Relaxed structures from a DFT study of the etch step CH3Cl(g) → CH3 (on 1 O) + Cl (on 1 Zr) (CH3Cl breaking its C-Cl bond) on bare monoclinic ZrO2(-111)

They can include metastable forms and reference structures, such as a clean host or a free molecule. Learned potentials proposed many of the starting structures, and made any amorphous part.

A slab (CClH3O72Zr36), relaxed in r2SCAN+rVV10 with the first 36 atoms held:
113
Lattice="11.9703 0 0 -4.9808 11.1149 0 0 0 25" pbc="T T F"
O 8.003 3.232 6
O 2.352 6.937 6
O -3.298 10.642 6
O 10.682 0.442 6.446
O 5.031 4.147 6.446
O -0.619 7.852 6.446
O 4.436 0.532 6.537
O -1.214 4.237 6.537
O 5.106 7.942 6.537
O 8.232 0.659 6.927
Zr 9.528 2.347 6.899
O 2.582 4.364 6.927
Zr 3.877 6.052 6.899
O -3.069 8.069 6.927
Zr -1.773 9.757 6.899
O 1.8 2.027 7.142
O 8.12 5.732 7.142
O 2.47 9.437 7.142
Zr 3.832 2.599 7.155
Zr -1.819 6.304 7.155
Zr 4.501 10.009 7.155
Zr 6.307 0.128 7.431
Zr 0.589 0.353 7.428
Zr 0.657 3.833 7.431
Zr 6.909 4.058 7.428
Zr 6.976 7.538 7.431
Zr 1.258 7.763 7.428
O 5.876 2.143 7.948
O 0.226 5.848 7.948
O 6.546 9.553 7.948
O -0.562 2.257 8.149
O 5.758 5.962 8.149
O 0.108 9.667 8.149
O 8.593 3.098 8.498
O 2.943 6.803 8.498
O -2.708 10.508 8.498
O 3.775 2.964 9.14
O -1.873 6.668 9.131
O 4.446 10.368 9.138
O 6.696 0.215 9.51
O 1.047 3.919 9.511
O 7.359 7.627 9.508
O 0.244 0.306 9.737
O 6.56 4.008 9.737
O 0.911 7.712 9.74
Zr 5.539 2.071 10.048
Zr -0.101 5.77 10.05
Zr 6.209 9.478 10.049
O 4.248 0.473 10.184
O -1.398 4.174 10.19
O 4.916 7.883 10.206
Zr -0.276 2.292 10.289
Zr 6.042 5.997 10.289
Zr 0.393 9.702 10.288
Zr 8.62 3.612 10.515
Zr 2.962 7.303 10.525
Zr -2.681 11.024 10.517
O 9.742 1.722 10.607
O 4.093 5.427 10.613
O -1.553 9.133 10.622
Zr -2.855 7.537 10.744
Zr 8.451 0.131 10.754
Zr 2.795 3.838 10.769
O 1.782 1.895 11.078
O 8.099 5.599 11.063
O 2.453 9.297 11.072
O 7.299 1.982 11.296
O 1.647 5.684 11.305
O -4.002 9.395 11.292
O -1.118 6.619 11.645
O 4.56 2.934 11.671
O 5.238 10.355 11.668
O -0.248 2.811 12.308
O 6.085 6.53 12.306
O 0.444 10.275 12.296
O 8.917 3.648 12.653
O 3.261 7.345 12.683
O -2.384 11.055 12.658
O -3.183 7.471 12.849
O 8.121 0.056 12.855
O 2.459 3.772 12.875
Zr 1.44 1.853 13.383
Zr 7.695 2.069 13.374
Zr 7.762 5.55 13.373
Zr 2.045 5.781 13.428
Zr 2.118 9.253 13.35
Zr -3.608 9.483 13.371
O 0.852 7.607 13.5
O 6.557 3.873 13.641
Zr -1.148 7.016 13.614
Zr 5.187 10.719 13.649
O 0.232 0.178 13.659
Zr 4.525 3.306 13.65
O 5.784 1.535 13.929
Zr -1.182 3.566 13.901
O 0.1 5.264 13.88
Zr 5.151 7.263 13.907
O 6.443 8.958 13.896
Zr -0.506 10.973 13.898
O 3.991 5.333 14.224
O 9.561 1.668 14.273
O -1.742 9.076 14.276
O 3.318 1.752 14.36
O -2.341 5.464 14.366
O 3.989 9.176 14.353
O 0.341 2.683 14.809
O 6.676 6.375 14.807
O 0.995 10.024 14.806
H 0.516 8.195 16.055
Cl 2.134 6.47 16.172
H -0.209 6.554 16.403
C 0.585 7.267 16.623
H 0.631 7.457 17.691

A slab (CClH3O72Zr36), relaxed in r2SCAN+rVV10 with the first 36 atoms held:
113
Lattice="11.9703 0 0 -4.9808 11.1149 0 0 0 25" pbc="T T F"
O 8.003 3.232 6
O 2.352 6.937 6
O -3.298 10.642 6
O 10.682 0.442 6.446
O 5.031 4.147 6.446
O -0.619 7.852 6.446
O 4.436 0.532 6.537
O -1.214 4.237 6.537
O 5.106 7.942 6.537
O 8.232 0.659 6.927
Zr 9.528 2.347 6.899
O 2.582 4.364 6.927
Zr 3.877 6.052 6.899
O -3.069 8.069 6.927
Zr -1.773 9.757 6.899
O 1.8 2.027 7.142
O 8.12 5.732 7.142
O 2.47 9.437 7.142
Zr 3.832 2.599 7.155
Zr -1.819 6.304 7.155
Zr 4.501 10.009 7.155
Zr 6.307 0.128 7.431
Zr 0.589 0.353 7.428
Zr 0.657 3.833 7.431
Zr 6.909 4.058 7.428
Zr 6.976 7.538 7.431
Zr 1.258 7.763 7.428
O 5.876 2.143 7.948
O 0.226 5.848 7.948
O 6.546 9.553 7.948
O -0.562 2.257 8.149
O 5.758 5.962 8.149
O 0.108 9.667 8.149
O 8.593 3.098 8.498
O 2.943 6.803 8.498
O -2.708 10.508 8.498
O 3.773 2.958 9.139
O -1.878 6.657 9.134
O 4.443 10.356 9.141
O 6.695 0.212 9.512
O 1.042 3.917 9.512
O 7.358 7.625 9.509
O 0.243 0.302 9.736
O 6.561 4.006 9.737
O 0.911 7.713 9.736
Zr 5.54 2.068 10.046
Zr -0.103 5.772 10.053
Zr 6.209 9.475 10.051
O 4.252 0.472 10.201
O -1.393 4.174 10.223
O 4.919 7.881 10.219
Zr -0.278 2.286 10.29
Zr 6.044 5.994 10.289
Zr 0.392 9.698 10.29
Zr 8.618 3.605 10.516
Zr 2.962 7.302 10.524
Zr -2.682 11.02 10.515
O 9.733 1.717 10.588
O 4.093 5.424 10.604
O -1.563 9.137 10.603
Zr 8.449 0.124 10.758
Zr 2.793 3.838 10.765
Zr -2.854 7.538 10.75
O 1.782 1.894 11.076
O 8.101 5.594 11.068
O 2.45 9.291 11.079
O 7.297 1.977 11.298
O 1.65 5.686 11.3
O -4.003 9.391 11.297
O -1.099 6.663 11.644
O 4.561 2.94 11.663
O 5.244 10.363 11.672
O -0.275 2.726 12.322
O 6.077 6.501 12.311
O 0.418 10.218 12.31
O 8.909 3.635 12.657
O 3.248 7.331 12.684
O -2.402 11.06 12.66
O 8.116 0.045 12.858
O 2.452 3.759 12.868
O -3.185 7.458 12.857
Zr 1.436 1.834 13.379
Zr 7.689 2.057 13.378
Zr 7.758 5.54 13.38
Zr 2.039 5.772 13.427
Zr 2.102 9.245 13.375
Zr -3.612 9.477 13.378
Zr 4.52 3.294 13.639
Zr -1.149 6.994 13.627
O 0.867 7.58 13.621
O 0.232 0.162 13.716
O 6.555 3.862 13.663
O 0.07 5.217 13.737
Zr 5.182 10.704 13.656
O 5.767 1.526 13.894
Zr -1.192 3.55 13.896
Zr 5.144 7.249 13.906
O 6.431 8.938 13.872
Zr -0.516 10.956 13.911
O 3.978 5.319 14.23
O 9.551 1.652 14.283
O -1.75 9.077 14.272
O 3.309 1.754 14.376
O -2.341 5.45 14.373
O 3.982 9.16 14.361
O 0.359 2.707 14.819
O 6.669 6.368 14.812
O 1.004 10.059 14.81
H 1.674 3.829 16.315
Cl 1.764 6.198 16.258
H 3.318 4.482 16.69
C 2.251 4.571 16.868
H 2.019 4.554 17.928

A slab (CClH3O72Zr36), relaxed in r2SCAN+rVV10 with the first 36 atoms held:
113
Lattice="11.9703 0 0 -4.9808 11.1149 0 0 0 25" pbc="T T F"
O 8.003 3.232 6
O 2.352 6.937 6
O -3.298 10.642 6
O 10.682 0.442 6.446
O 5.031 4.147 6.446
O -0.619 7.852 6.446
O 4.436 0.532 6.537
O -1.214 4.237 6.537
O 5.106 7.942 6.537
O 8.232 0.659 6.927
Zr 9.528 2.347 6.899
O 2.582 4.364 6.927
Zr 3.877 6.052 6.899
O -3.069 8.069 6.927
Zr -1.773 9.757 6.899
O 1.8 2.027 7.142
O 8.12 5.732 7.142
O 2.47 9.437 7.142
Zr 3.832 2.599 7.155
Zr -1.819 6.304 7.155
Zr 4.501 10.009 7.155
Zr 6.307 0.128 7.431
Zr 0.589 0.353 7.428
Zr 0.657 3.833 7.431
Zr 6.909 4.058 7.428
Zr 6.976 7.538 7.431
Zr 1.258 7.763 7.428
O 5.876 2.143 7.948
O 0.226 5.848 7.948
O 6.546 9.553 7.948
O -0.562 2.257 8.149
O 5.758 5.962 8.149
O 0.108 9.667 8.149
O 8.593 3.098 8.498
O 2.943 6.803 8.498
O -2.708 10.508 8.498
O 3.772 2.956 9.144
O -1.875 6.654 9.139
O 4.446 10.368 9.137
O 6.689 0.217 9.512
O 1.047 3.919 9.514
O 7.362 7.622 9.509
O 0.243 0.304 9.739
O 6.562 4.008 9.736
O 0.91 7.708 9.739
Zr 6.209 9.477 10.048
Zr 5.532 2.074 10.062
Zr -0.105 5.768 10.051
O 4.249 0.471 10.213
O -1.398 4.177 10.205
O 4.919 7.884 10.202
Zr -0.275 2.292 10.289
Zr 6.04 5.993 10.285
Zr 0.392 9.699 10.285
Zr 8.618 3.606 10.515
Zr 2.966 7.313 10.515
Zr -2.685 11.015 10.518
O 9.742 1.722 10.604
O 4.088 5.43 10.601
O -1.565 9.127 10.593
Zr 8.447 0.127 10.754
Zr 2.812 3.825 10.78
Zr -2.851 7.534 10.754
O 1.779 1.892 11.084
O 8.097 5.594 11.072
O 2.449 9.304 11.062
O 7.3 1.981 11.294
O 1.648 5.676 11.306
O -4.009 9.381 11.294
O 4.568 2.953 11.686
O -1.084 6.647 11.671
O 5.232 10.352 11.668
O -0.257 2.801 12.312
O 6.064 6.502 12.306
O 0.405 10.178 12.308
O -2.407 11.032 12.649
O 8.896 3.645 12.659
O 3.244 7.358 12.65
O 8.109 0.05 12.855
O 2.476 3.757 12.895
O -3.189 7.457 12.856
Zr 1.427 1.834 13.379
Zr 7.675 2.067 13.373
Zr 7.752 5.541 13.367
Zr 2.032 5.779 13.383
Zr 2.097 9.253 13.376
Zr -3.622 9.468 13.374
Zr 5.173 10.713 13.649
O 0.216 0.165 13.663
Zr 4.504 3.288 13.719
O 6.542 3.871 13.685
Zr -1.144 7.001 13.653
O 0.889 7.575 13.68
O 5.748 1.518 13.835
Zr -1.189 3.55 13.909
O 0.103 5.24 13.891
Zr 5.121 7.265 13.89
O 6.424 8.948 13.886
Zr -0.527 10.949 13.9
O 3.296 1.702 14.35
O 9.546 1.661 14.273
O 3.896 5.419 14.289
O -1.755 9.063 14.278
O -2.35 5.456 14.366
O 3.976 9.162 14.362
O 0.331 2.661 14.809
O 6.656 6.379 14.804
O 1.006 10.079 14.806
H 6.012 5.199 16.438
Cl 4.766 3.183 16.544
C 5.369 4.75 17.192
H 4.497 5.368 17.382
H 5.899 4.523 18.111
